Relaxed structures: Au3Ti on amorphous SiO2

The learned potential PET-MAD made the oxide and the electrode by melting and quenching. DFT then relaxed the atoms toward forces of 0.1 eV/Å.

A periodic stack of oxide and electrode (Au53O68Si34Ti18), relaxed in r2SCAN:
173
Lattice="10.5 0 0 0 10.5 0 0 0 26.4256" pbc="T T T"
Si 2.102 7.053 0.139
O 6.365 7.409 0.241
O 8.857 8.571 0.225
Si 4.934 8.23 0.29
O 3.897 1.387 0.398
O 1.645 5.503 0.363
O 8.278 2.789 0.569
Si 7.778 7.702 1.024
Si 2.724 2.248 1.087
O 6.391 0.985 1.157
O 1.699 8.065 1.348
O 8.565 6.382 1.62
Si 7.726 1.725 1.697
O 4.629 8.638 1.833
O 1.693 1.324 1.917
O 8.822 0.612 2.149
O 3.364 3.332 2.126
O 7.294 8.543 2.319
Si 1.483 8.599 2.878
Si 5.795 8.687 2.916
O 10.401 9.067 2.941
O 7.303 2.454 3.126
Si 8.875 5.955 3.137
Si 9.504 10.352 3.428
Si 1.655 0.941 3.49
O 2.268 9.914 3.475
O 10.115 4.926 3.578
Si 3.429 3.348 3.747
O 5.815 10.076 3.733
O 7.523 5.335 3.82
O 2.063 7.348 3.752
O 5.537 7.41 3.863
O 0.126 0.876 4.043
O 4.938 2.975 4.205
O 2.477 2.118 4.274
O 3.091 4.848 4.281
O 9.432 7.06 4.263
Si 6.441 2.536 4.479
O 8.351 10.008 4.559
Si 2.612 6.299 4.86
Si 10.225 5.801 5.018
Si 6.791 10.114 5.043
Si 7.513 5.154 5.445
O 6.569 1.209 5.488
Si 5.456 7.395 5.469
O 7.025 3.583 5.646
O 1.192 5.966 5.665
O 3.862 6.985 5.716
O 6.174 8.84 5.915
O 9.041 5.259 6.036
O 6.421 6.2 6.033
Au 10.155 9.559 7.377
Ti 6.699 2.371 7.517
Au 4.061 2.532 7.893
Au 4.734 5.214 8.019
Au 2.267 10.28 8.173
Au 5.12 10.459 8.263
Au 7.901 0.216 8.579
Au 9.213 2.713 8.606
Au 1.464 2.532 8.65
Au 2.054 5.226 8.706
Au 9.776 5.439 9.129
Au 0.817 7.789 9.175
Au 7.092 4.512 9.281
Ti 10.476 0.486 9.498
Au 6.08 1.948 10.063
Ti 3.21 1.213 10.315
Ti 4.367 4.059 10.293
Au 3.826 9.054 10.26
Ti 6.513 9.17 10.34
Au 5.124 6.676 10.386
Au 9.193 8.942 10.607
Ti 1.029 4.062 10.924
Au 2.466 6.602 11.094
Au 7.709 6.694 11.119
Au 1.388 9.646 11.319
Au 8.361 1.002 11.489
Au 8.821 3.926 11.536
Ti 10.307 6.58 11.677
Au 0.521 1.682 11.938
Au 5.677 0.396 12.267
Au 3.083 2.933 12.337
Au 6.068 3.451 12.361
Ti 4.849 8.282 12.765
Ti 7.544 8.871 12.874
Au 4.437 5.622 13.008
Au 3.169 0.09 13.393
Au 1.566 5.169 13.406
Ti 7.41 5.495 13.432
Au 10.102 8.856 13.368
Au 2.233 7.974 13.555
Ti 9.888 3.689 13.928
Au 9.213 0.76 14.242
Au 4.906 2.023 14.42
Au 9.718 6.424 14.425
Au 1.464 2.3 14.693
Au 7.591 2.888 14.858
Au 6.301 7.301 14.93
Au 6.341 10.118 14.919
Ti 1.109 10.175 15.085
Ti 5.483 4.494 15.176
Ti 3.93 8.789 15.567
Au 3.468 6.176 15.768
Ti 8.592 8.674 15.759
Au 0.83 4.807 16.087
Au 3.35 0.793 16.29
Ti 8.259 5.165 16.348
Au 1.388 7.87 16.395
Ti 9.747 2.272 16.547
Au 3.254 3.61 16.698
Au 7.839 0.486 17.188
Au 5.557 2.197 17.234
Au 10.351 10.092 17.442
Au 5.393 9.83 17.62
Au 5.615 5.033 17.744
Au 9.657 6.953 17.697
Au 6.98 7.442 17.69
Au 1.379 1.913 18.016
Ti 2.486 9.647 18.056
Au 7.807 3.231 18.156
Au 4.045 7.426 18.248
Au 10.28 4.171 18.497
O 2.743 10.131 19.802
O 7.603 0.081 20.473
Si 4.576 8.099 20.491
O 9.816 8.952 20.545
O 4.636 4.21 20.622
O 2.886 2.114 20.692
O 5.372 9.558 20.749
O 5.466 1.772 20.904
O 5.48 6.769 20.987
Si 2.591 0.569 21.088
Si 6.197 0.389 21.255
Si 4.244 2.776 21.288
Si 8.409 9.432 21.271
O 1.092 0.344 21.641
Si 5.105 5.369 21.672
O 3.49 8.201 21.754
Si 0.136 9.582 21.846
O 7.441 8.277 21.874
O 3.619 0.22 22.321
O 9.25 10.133 22.519
O 6.306 4.657 22.584
O 3.824 5.582 22.679
O 0.784 8.399 22.734
O 6.755 0.631 22.809
O 3.91 3.012 22.88
Si 3.839 9.228 22.963
Si 6.768 8.086 23.36
O 5.371 8.95 23.466
Si 3.627 4.37 23.746
O 6.277 6.685 23.954
Si 7.261 1.191 24.244
Si 6.306 5.094 24.18
O 2.757 9.21 24.193
O 8.26 2.482 24.278
O 8.072 8.363 24.268
Si 1.225 8.666 24.271
O 2.146 4.465 24.397
O 4.881 4.552 24.803
O 0.026 9.577 24.912
O 5.89 1.52 25.07
O 8.094 0.188 25.221
O 7.536 4.705 25.176
O 1.28 7.365 25.205
Si 8.941 9.324 25.211
Si 8.592 3.497 25.521
O 10.136 4.075 25.517
Si 1.253 4.282 25.754
O 5.125 9.689 26.034
O 3.702 7.286 26.26
Si 5.314 0.77 26.381
O 1.821 2.925 26.39

A periodic stack of oxide and electrode (Au53O68Si34Ti18), relaxed in r2SCAN:
173
Lattice="10.5 0 0 0 10.5 0 0 0 27.2489" pbc="T T T"
O 3.701 0.39 0.117
O 2.652 3.965 0.688
O 5.296 8.925 0.904
O 10.019 7.917 1.127
Si 6.689 8.138 1.084
Si 0.512 6.652 1.304
O 7.823 9.226 1.432
Si 4.258 10.068 1.369
O 10.194 5.267 1.54
O 1.683 1.703 1.969
O 2.989 9.26 1.981
O 10.058 10.462 1.981
Si 2.419 3.171 2.104
Si 9.293 9.038 2.069
O 4.972 0.676 2.313
O 6.526 6.995 2.255
O 9.882 2.673 2.436
Si 0.238 1.28 2.638
O 1.446 7.131 2.554
Si 10.356 4.202 2.757
O 3.808 2.935 2.881
O 3.966 6.946 2.929
O 1.458 4.083 3.044
Si 2.729 8.006 2.975
Si 5.447 7.332 3.416
Si 4.546 1.646 3.528
O 9.068 8.477 3.582
O 5.57 8.972 3.698
O 9.607 4.955 3.939
O 0.469 0.817 4.189
O 5.794 2.262 4.367
O 2.616 8.687 4.442
O 3.605 0.777 4.513
O 8.519 2.292 4.644
O 7.23 4.549 5.003
O 5.699 7.024 5.016
Si 7.05 2.908 5.098
Si 8.825 8.36 5.189
Si 8.75 5.158 5.277
Si 5.829 8.669 5.306
Si 3.18 9.941 5.328
O 8.833 6.763 5.616
Si 0.357 0.202 5.693
O 7.372 8.976 5.693
O 9.975 9.327 5.821
O 4.578 9.403 6.071
Si 9.021 2.502 6.229
O 1.878 10.382 6.213
O 9.452 4.101 6.353
O 10.128 1.383 6.587
O 7.399 2.481 6.682
Au 2.903 6.17 8.46
Au 0.254 5.413 8.805
Au 5.452 6.962 8.923
Au 7.801 4.997 8.985
Au 3.364 1.75 9.086
Au 4.446 9.511 9.079
Au 4.962 4.163 9.24
Au 8.648 2.054 9.402
Au 1.189 8.139 9.379
Au 6.054 1.233 9.521
Au 7.222 8.948 9.786
Au 0.785 2.068 10.145
Ti 2.262 4.188 10.06
Au 9.821 10.039 10.309
Au 9.289 7.044 10.542
Ti 3.463 7.769 10.832
Ti 9.603 4.168 10.87
Au 2.334 10.272 10.869
Ti 6.706 6.21 11.137
Au 6.785 3.403 11.239
Ti 7.695 0.523 11.614
Au 3.969 2.679 11.669
Au 4.047 5.376 11.69
Au 1.215 5.919 11.952
Au 5 9.985 12.025
Ti 0.291 0.82 12.525
Au 7.623 8.43 12.621
Ti 10.253 8.568 12.574
Ti 1.237 3.324 12.893
Au 8.931 2.808 12.968
Au 8.894 5.711 13.043
Au 5.128 7.441 13.077
Au 2.361 8.422 13.127
Au 2.751 1.07 13.418
Au 6.029 1.638 13.356
Ti 6.313 4.776 13.522
Au 8.616 0.078 14.126
Ti 3.05 5.991 14.243
Au 3.943 3.541 14.492
Au 0.405 6.81 14.653
Ti 6.012 9.626 14.69
Au 0.7 10.059 14.864
Au 7.294 6.854 15.197
Au 7.17 2.931 15.442
Au 1.301 4.27 15.375
Au 3.378 9.745 15.446
Au 9.934 2.188 15.547
Ti 9.074 4.796 15.638
Au 4.653 7.41 15.82
Ti 9.245 8.553 15.813
Ti 2.104 1.716 15.953
Au 4.928 1.404 16.221
Ti 5.524 4.853 16.241
Au 7.427 0.163 16.657
Au 1.365 8.414 17.158
Au 2.811 5.972 17.302
Ti 6.696 8.278 17.473
Au 0.151 0.463 17.721
Au 0.126 5.89 17.726
Au 7.938 5.907 17.94
Ti 0.166 3.158 17.961
Au 2.811 3.289 17.969
Au 8.116 3.134 18.066
Au 2.861 0.457 18.222
Au 9.269 8.474 18.408
Au 5.463 3.257 18.523
Au 4.254 8.628 18.494
Au 5.267 6.038 18.585
Ti 5.494 0.559 18.826
Au 8.237 0.703 19.248
Au 6.787 8.992 20.034
O 0.282 3.281 20.052
O 4.972 0.989 20.945
O 2.515 2.322 21.082
Si 0.926 2.205 21.208
O 8.602 4.386 21.225
O 6.112 5.805 21.157
O 0.145 8.415 21.246
O 0.4 0.69 21.26
Si 10.202 4.281 21.294
Si 4.009 2.214 21.617
O 0.327 5.752 21.57
O 4.776 3.6 21.695
Si 7.599 5.52 21.82
O 8.483 6.868 21.893
Si 10.093 7.117 22.067
Si 0.287 9.811 22.105
O 0.323 3.207 22.365
Si 5.39 4.924 22.37
Si 5.016 0.213 22.459
O 4.232 9.309 22.599
O 4.005 1.407 23.032
O 1.623 9.671 23.013
O 9.418 9.803 23.008
O 6.856 4.816 23.138
O 6.379 0.309 23.319
O 4.231 5.542 23.269
O 10.268 7.475 23.669
Si 2.991 9.124 23.668
O 2.878 7.576 24.117
Si 9.304 8.691 24.222
O 0.069 1.606 24.448
O 7.879 7.962 24.47
Si 3.922 6.426 24.591
Si 6.493 0.506 24.954
O 5.324 7.135 25.004
O 3.369 9.974 24.975
O 7.971 1.091 25.321
Si 9.571 0.78 25.499
O 5.216 1.372 25.474
Si 6.61 7.983 25.487
O 9.726 9.636 25.493
O 2.501 1.86 25.639
O 6.273 9.556 25.628
Si 0.943 2.292 25.698
O 3.28 5.438 25.711
Si 3.709 0.803 25.827
O 1.03 3.912 25.904
Si 2.094 4.891 26.701
O 10.389 1.511 26.754
O 7.034 7.404 26.934
O 1.411 6.272 27.246

A periodic stack of oxide and electrode (Au53O68Si34Ti18), relaxed in r2SCAN:
173
Lattice="10.5 0 0 0 10.5 0 0 0 27.6396" pbc="T T T"
O 0.773 2.654 0.07
Si 3.052 5.86 0.098
Si 1.476 10.077 0.232
O 0.966 8.609 0.576
O 1.53 6.017 0.655
Si 0.35 7.133 0.664
Si 3.984 3.322 1.234
O 3.919 4.965 1.165
O 6.514 8.839 1.204
O 1.367 0.555 1.52
Si 1.171 2.175 1.577
O 2.598 2.841 1.933
O 5.216 2.63 2.014
O 9.943 7.145 1.985
O 7.098 0.741 2.303
O -0.001 2.581 2.623
Si 6.932 9.621 2.553
Si 6.296 1.969 3.029
O 8.366 9.027 3.11
Si 9.494 7.862 3.36
O 5.597 9.397 3.48
O 7.158 3.246 3.571
O 3.29 0.543 4.21
Si 10.432 2.93 4.216
O 8.789 6.685 4.202
O 0.378 8.249 4.191
O 5.74 1.227 4.386
O 10.487 4.549 4.396
O 3.853 3.076 4.538
Si 4.786 10.398 4.486
O 1.259 2.211 4.781
O 4.912 5.453 4.859
Si 2.819 1.889 5.016
O 9.057 2.458 5.009
O 2.373 6.424 5.042
Si 7.705 3.422 5.113
Si 9.556 5.645 5.174
Si 1.2 7.531 5.436
Si 4.828 3.941 5.491
O 8.305 4.791 5.76
Si 3.728 6.034 5.841
O 6.265 3.326 5.949
O 4.581 9.596 5.85
O 0.033 6.565 6.119
O 2.03 8.638 6.299
O 3.027 1.865 6.619
O 3.756 4.522 6.697
O 4.167 7.228 6.788
Si 3.609 8.798 6.926
Ti 2.927 3.03 8.085
Au 8.169 7.332 8.533
Au 7.188 9.994 8.667
Au 2.034 0.581 8.85
Au 5.386 1.829 8.87
Au 0.354 2.723 9.042
Au 9.909 9.539 8.984
Au 4.335 9.62 9.07
Au 9.208 4.886 9.288
Au 1.481 5.336 9.457
Au 6.512 5.307 9.681
Au 4.054 6.878 9.777
Au 1.695 8.215 9.898
Au 4.032 4.181 10.288
Ti 6.422 7.941 10.432
Au 8.889 1.428 10.643
Ti 9.905 7.157 10.597
Ti 3.696 1.572 10.918
Ti 6.22 0.126 11.011
Ti 0.712 0.194 11
Au 6.517 2.86 11.193
Au 1.671 3.321 11.504
Ti 3.763 9.126 11.664
Au 8.665 9.235 11.774
Ti 2.448 6.131 11.942
Au 7.915 6.571 12.35
Au 5.147 6.34 12.405
Au 10.331 5.244 12.494
Au 0.979 8.504 12.646
Ti 9.978 2.546 12.995
Au 1.998 1.048 13.088
Au 4.543 3.617 13.095
Au 7.506 0.946 13.188
Ti 6.324 8.688 13.248
Au 4.74 0.579 13.285
Au 7.719 4.015 13.46
Ti 1.904 3.843 14.024
Au 3.622 8.095 14.022
Au 10.047 10.479 14.152
Au 1.321 6.489 14.568
Au 9.289 7.758 14.722
Ti 9.683 4.804 15.191
Au 3.983 5.318 15.187
Au 6.986 6.104 15.216
Au 3.631 2.126 15.432
Au 2.098 10.051 15.428
Au 8.555 2.093 15.489
Ti 6.087 3.582 15.637
Ti 0.798 1.919 15.686
Au 6.126 0.889 15.8
Au 5.966 8.6 15.848
Ti 8.328 9.786 16.157
Au 1.537 4.484 16.552
Ti 0.656 8.223 16.63
Au 3.517 7.704 16.784
Ti 4.085 10.323 17.146
Au 10.136 0.511 17.83
Au 9.891 3.207 17.781
Au 4.841 5.48 17.836
Au 7.364 4.349 17.925
Au 9.685 5.964 17.876
Au 5.005 2.493 18.023
Au 6.992 7.046 18.088
Au 2.176 1.584 18.205
Ti 7.584 1.735 18.223
Au 9.207 8.565 18.434
Au 6.656 9.77 18.421
Au 1.786 6.602 18.595
Au 2.011 9.363 18.68
Au 2.818 4.08 18.937
Au 4.36 0.271 19.665
O 8 1.821 20.341
O 10.38 3.141 20.727
O 0.133 0.425 21.012
Si 9.636 1.716 20.957
O 0.554 8.227 21.279
O 1.092 5.517 21.42
O 6.475 0.363 21.947
Si 0.323 4.154 21.905
Si 7.38 1.71 21.954
Si 0.347 9.665 22.041
Si 1.13 6.974 22.159
O 8.931 1.725 22.45
O 2.613 7.394 22.679
O 9.531 4.656 22.784
O 9.45 9.536 22.837
O 6.59 2.756 22.926
O 1.253 3.28 22.917
O 4.381 9.346 22.896
O 1.686 9.816 22.993
Si 5.742 10.141 23.233
Si 2.93 8.813 23.422
O 0.173 6.876 23.476
O 6.927 9.164 23.799
Si 9.912 5.577 24.077
Si 8.496 9.545 24.122
O 5.309 0.875 24.211
Si 5.9 2.394 24.379
Si 1.085 3.29 24.53
O 8.435 0.529 24.74
O 4.852 3.539 24.8
O 0.508 4.752 24.953
O 8.635 6.016 24.955
O 3.006 8.594 25.032
O 0.043 2.214 25.104
O 2.461 2.863 25.216
O 9.139 8.569 25.218
O 6.857 2.304 25.683
Si 3.692 3.593 25.933
Si 8.731 7.239 26.027
Si 7.832 1.101 26.127
O 3.216 5.09 26.312
O 5.221 8.99 26.402
Si 3.658 8.69 26.521
Si 10.483 1.726 26.636
O 0.564 0.216 26.699
O 7.349 7.569 26.771
O 7.283 10.33 26.925
O 9.898 6.835 27.046
O 8.941 1.755 27.084
Si 6.585 8.921 27.242
O 4.083 2.832 27.314
O 2.989 9.922 27.33
O 3.561 7.354 27.427

A periodic stack of oxide and electrode (Au53O68Si34Ti18), relaxed in r2SCAN:
173
Lattice="10.5 0 0 0 10.5 0 0 0 26.7241" pbc="T T T"
Si 7.246 4.381 0.082
O 5.961 5.353 0.089
Si 4.451 5.72 0.531
O 10.362 3.108 0.64
O 8.58 5.101 0.646
O 2.449 2.492 0.939
O 7.912 9.147 0.86
O 7.024 3.089 1.018
O 0.602 5.561 1.266
O 4.39 7.129 1.329
Si 9.893 4.483 1.356
Si 3.324 8.343 1.398
O 3.928 4.581 1.534
O 4.822 2.121 1.921
O 1.892 7.79 1.891
Si 3.526 3.089 1.968
O 9.767 7.659 2.1
Si 8.887 9.004 2.137
O 9.904 10.258 2.215
Si 0.657 6.845 2.264
Si 6.301 2.593 2.367
O 3.807 9.456 2.453
O 9.614 4.259 2.948
O 7.224 1.449 3.061
O 0.819 1.717 3.18
O 2.933 3.181 3.47
O 6.095 3.778 3.482
O 7.954 9.094 3.457
Si 10.484 0.397 3.572
O 7.297 6.544 3.674
O 0.736 6.192 3.758
Si 4.282 9.583 3.987
Si 7.008 8.067 4.241
O 4.715 0.616 4.27
Si 1.704 2.528 4.282
Si 10.371 4.894 4.253
O 5.494 8.545 4.251
O 0.838 9.844 4.432
O 9.331 0.834 4.606
Si 7.86 1.391 4.57
O 0.815 3.749 4.915
Si 6.42 3.652 5.074
O 3.151 9.281 5.088
O 7.863 2.904 5.156
Si 7.765 6.075 5.194
O 9.243 5.447 5.293
O 2.172 1.408 5.358
O 6.898 0.557 5.578
Si 1.926 10.258 5.606
Si 5.347 1.077 5.695
O 5.32 2.705 5.798
O 6.62 5.085 5.775
O 7.553 7.622 5.762
O 4.646 0.369 6.929
Au 1.58 10.104 7.899
Au 6.195 7.755 8.262
Ti 4.218 9.75 8.317
Au 8.812 6.788 8.545
Au 9.434 0.262 8.608
Au 3.42 7.048 8.765
Au 0.401 2.753 8.902
Au 6.74 10.496 8.855
Au 8.105 2.649 9.003
Au 6.654 5.06 9.088
Au 2.863 1.561 9.534
Au 5.418 2.572 9.492
Au 1.088 5.479 9.517
Au 0.288 8.333 9.484
Au 4.014 4.771 10.348
Ti 9.08 4.819 10.302
Ti 8.308 8.937 10.294
Ti 5.146 7.813 10.598
Au 2.668 9.28 10.55
Ti 0.613 0.479 10.76
Ti 4.922 0.257 10.909
Ti 1.686 3.499 11.097
Au 7.487 6.733 11.481
Au 9.647 2.619 11.625
Ti 2.483 6.745 11.648
Au 10.327 6.697 11.81
Au 6.968 1.625 11.86
Ti 4.818 3.181 12.424
Au 9.142 10.347 12.379
Au 2.882 1.046 12.458
Au 6.551 9.143 12.49
Au 7.367 4.32 12.619
Au 4.993 5.977 12.736
Au 1.05 9.044 12.889
Ti 3.854 8.899 13.003
Au 2.495 4.536 13.315
Ti 10.144 4.64 13.423
Ti 8.872 7.841 13.697
Au 5.216 0.623 13.969
Au 0.86 2.296 13.968
Au 8.633 2.351 14.264
Au 2.78 7.025 14.543
Ti 3.414 2.392 14.94
Au 6.1 3.042 14.935
Au 6.337 7.628 14.869
Au 7.722 10.251 14.876
Au 8.04 5.479 15.087
Au 1.848 0.105 15.221
Ti 4.94 5.322 15.37
Au 0.129 6.489 15.508
Au 4.207 9.158 15.657
Au 10.051 9.107 15.755
Ti 9.988 1.239 16.206
Au 2.522 4.696 16.172
Au 10.177 3.866 16.305
Ti 5.959 0.641 16.731
Ti 1.915 8.334 16.783
Ti 8.057 7.559 16.981
Au 1.769 2.35 17.376
Au 7.747 2.578 17.363
Au 4.591 2.9 17.351
Au 6.548 5.184 17.538
Au 4.138 6.756 17.618
Au 3.625 0.284 17.924
Au 5.958 8.77 17.93
Au 8.289 10.3 17.855
Au 0.706 0.048 18.29
Au 9.165 5.575 18.302
Au 1.45 6.084 18.253
Au 10.13 8.12 18.64
Au 2.52 8.572 19.268
O 4.67 4.103 19.697
O 7.217 3.354 20.632
O 2.371 2.449 20.71
O 10.069 3.486 20.668
Si 3.465 3.708 20.793
Si 5.84 4.204 20.911
O 2.162 4.756 20.918
Si 1.128 3.472 21.21
O 8.847 1.299 21.345
Si 8.644 2.91 21.327
O 6.254 5.724 21.305
O 10.317 9.493 21.44
O 8.371 7.343 21.461
O 4.661 3.642 21.96
Si 9.397 8.345 22.211
Si 9.527 0.198 22.3
Si 7.116 6.683 22.286
O 0.946 3.229 22.794
O 8.429 3.356 22.855
O 6.275 7.909 22.934
O 8.522 9.561 22.938
O 10.254 7.477 23.272
O 10.339 0.873 23.531
O 7.709 5.804 23.502
O 2.003 5.357 23.747
Si 8.41 4.451 24.035
Si 0.954 4.179 24.087
O 4.574 9.701 24.193
O 2.875 7.73 24.283
Si 5.921 8.728 24.282
O 9.956 4.706 24.413
Si 0.002 7.86 24.84
Si 2.354 6.36 24.948
O 0.722 9.311 24.878
Si 0.078 0.277 25.039
O 7.016 9.558 25.079
Si 3.832 8.64 25.203
O 7.563 3.906 25.286
O 1.566 3.532 25.413
O 5.214 7.74 25.389
O 0.926 6.792 25.607
O 9.076 7.988 25.581
O 9.179 0.151 25.827
O 1.045 1.133 25.966
O 3.394 5.773 26.019
Si 8.275 9.332 26.026
O 3.204 9.024 26.639
Si 1.218 2.571 26.655

A periodic stack of oxide and electrode (Au53O68Si34Ti18), relaxed in r2SCAN:
173
Lattice="10.5 0 0 0 10.5 0 0 0 27.3214" pbc="T T T"
Si 1.196 0.702 0.005
O 6.205 4.718 0.315
Si 1.184 6.4 0.417
O 1.822 2.11 0.621
Si 0.889 3.457 0.759
O 5.096 8.336 0.87
O 7.846 9.969 0.855
O 1.424 4.938 1.093
O 1.356 10.043 1.124
O 0.721 7.49 1.533
Si 6.094 5.454 1.726
O 10.283 3.225 1.941
O 4.596 6.041 1.935
O 7.33 6.578 1.853
Si 4.422 7.658 2.16
Si 1.448 8.802 2.169
O 6.862 1.181 2.409
O 2.962 8.287 2.439
Si 7.965 10.445 2.363
O 9.458 0.494 2.691
O 6.687 4.663 3.067
O 9.354 5.352 3.287
Si 7.83 5.868 3.263
Si 10.121 3.931 3.389
O 7.674 9.241 3.433
O 5.301 7.951 3.459
O 0.759 9.345 3.557
Si 6.042 1.442 3.752
Si 0.035 0.274 3.895
O 1.239 1.397 4.042
O 4.669 2.257 4.072
O 1.096 4.028 4.102
Si 6.649 8.256 4.263
O 5.636 10.458 4.267
O 9.263 2.997 4.384
O 7.533 6.888 4.483
O 7.066 2.036 4.843
Si 1.444 2.719 5.003
O 9.651 0.522 5.271
Si 4.233 2.083 5.661
Si 9.448 2.094 5.732
O 2.856 2.862 5.752
O 6.063 8.611 5.786
Si 5.521 10.134 5.865
O 4.129 0.496 6.139
O 0.41 2.58 6.264
Si 6.854 1.977 6.451
O 5.4 2.738 6.665
O 6.622 0.407 6.787
O 8.344 2.411 6.899
Au 1.5 7.824 7.553
Au 8.809 7.312 7.712
Au 5.828 5.808 8.289
Au 1.614 3.205 8.529
Au 3.098 5.807 8.676
Au 0.232 5.67 8.761
Au 2.503 9.737 9.118
Au 7.832 9.409 9.226
Au 0.027 0.638 9.379
Au 5.053 0.635 9.435
Ti 4.367 3.463 9.479
Ti 10.457 8.391 9.614
Au 5.233 8.027 9.981
Au 7.223 4.247 10.061
Ti 7.661 6.86 10.051
Au 7.977 1.469 10.16
Au 9.848 3.538 10.33
Au 2.493 1.65 10.695
Ti 1.973 4.479 10.778
Ti 4.77 5.415 10.96
Au 2.363 7.195 11.128
Au 10.148 6.182 11.509
Ti 6.423 10.033 11.452
Au 5.725 2.442 11.565
Au 0.993 9.616 11.733
Au 3.747 9.729 11.673
Au 8.819 8.687 11.862
Ti 10.207 1.434 11.996
Ti 8.045 3.907 12.684
Au 7.263 6.509 12.652
Au 0.566 3.818 12.894
Ti 4.755 7.5 12.883
Ti 3.326 2.757 12.955
Au 7.85 1.146 13.112
Au 2.895 5.473 13.258
Au 5.459 4.473 13.461
Au 5.103 0.677 13.628
Ti 0.979 7.595 13.588
Au 6.96 9.125 13.995
Au 9.933 9.884 14.139
Au 1.206 1.541 14.258
Au 9.548 5.735 14.287
Au 2.702 9.8 14.299
Au 9.175 2.73 14.978
Au 3.258 7.358 15.271
Ti 6.469 2.222 15.406
Au 5.926 7.054 15.406
Au 3.752 2.134 15.557
Au 1.392 4.266 15.553
Au 7.29 4.746 15.568
Ti 8.653 7.808 15.717
Ti 4.171 4.808 15.832
Ti 4.936 9.563 15.826
Ti 8.153 0.083 16.022
Au 0.677 6.964 16.167
Ti 0.902 9.7 16.337
Au 0.596 1.795 17.01
Au 3.038 0.39 17.681
Au 6.047 0.624 17.683
Au 8.446 2.423 17.773
Au 5.713 3.318 17.793
Au 6.921 8.503 17.785
Au 2.88 3.277 17.919
Au 2.624 6.003 17.922
Au 0.068 4.519 18.034
Au 5.351 5.983 18.079
Au 4.096 8.427 18.151
Au 9.504 10.23 18.244
Ti 7.865 5.068 18.272
Au 9.327 7.304 18.281
Au 1.334 8.595 18.633
O 7.631 5.016 20.062
Si 0.543 4.535 20.321
O 1.349 5.989 20.566
O 1.48 3.207 20.674
O 9.811 4.406 21.41
Si 8.322 5.067 21.517
O 2.486 0.775 21.679
O 2.441 8.393 21.744
Si 1.576 2.152 21.909
O 8.557 6.615 21.932
Si 1.905 6.808 21.879
O 0.081 1.411 22.038
O 9.629 8.972 21.988
O 3.035 5.776 22.442
Si 2.349 9.864 22.529
O 7.352 4.321 22.581
Si 10.057 10.445 22.617
O 0.608 6.896 22.828
Si 9.611 7.513 22.758
O 2.236 3.171 23.09
O 8.643 0.286 23.3
O 4.766 3.914 23.284
Si 3.234 4.469 23.414
O 0.927 9.95 23.356
Si 6.335 3.674 23.662
O 3.402 10.017 23.747
O 6.724 2.085 23.826
O 9.171 7.406 24.315
Si 8.021 1.289 24.378
O 9.219 2.335 24.757
O 2.984 5.219 24.879
O 2.46 8.002 25.005
O 6.56 4.34 25.106
Si 2.927 9.573 25.236
Si 3.185 6.659 25.624
O 7.767 0.412 25.72
O 4.762 7.017 25.804
Si 9.291 7.087 25.895
O 1.887 0.1 25.975
O 6.71 8.637 26.165
O 4.246 9.598 26.157
Si 9.538 2.544 26.325
O 8.191 5.962 26.321
Si 7.34 4.591 26.482
O 0.178 6.471 26.474
O 9.203 8.592 26.519
O 0.223 3.6 26.602
Si 5.204 8.375 26.589
Si 7.926 9.578 26.634
O 8.205 3.27 26.922
O 10.136 1.138 26.974
O 2.658 6.688 27.156
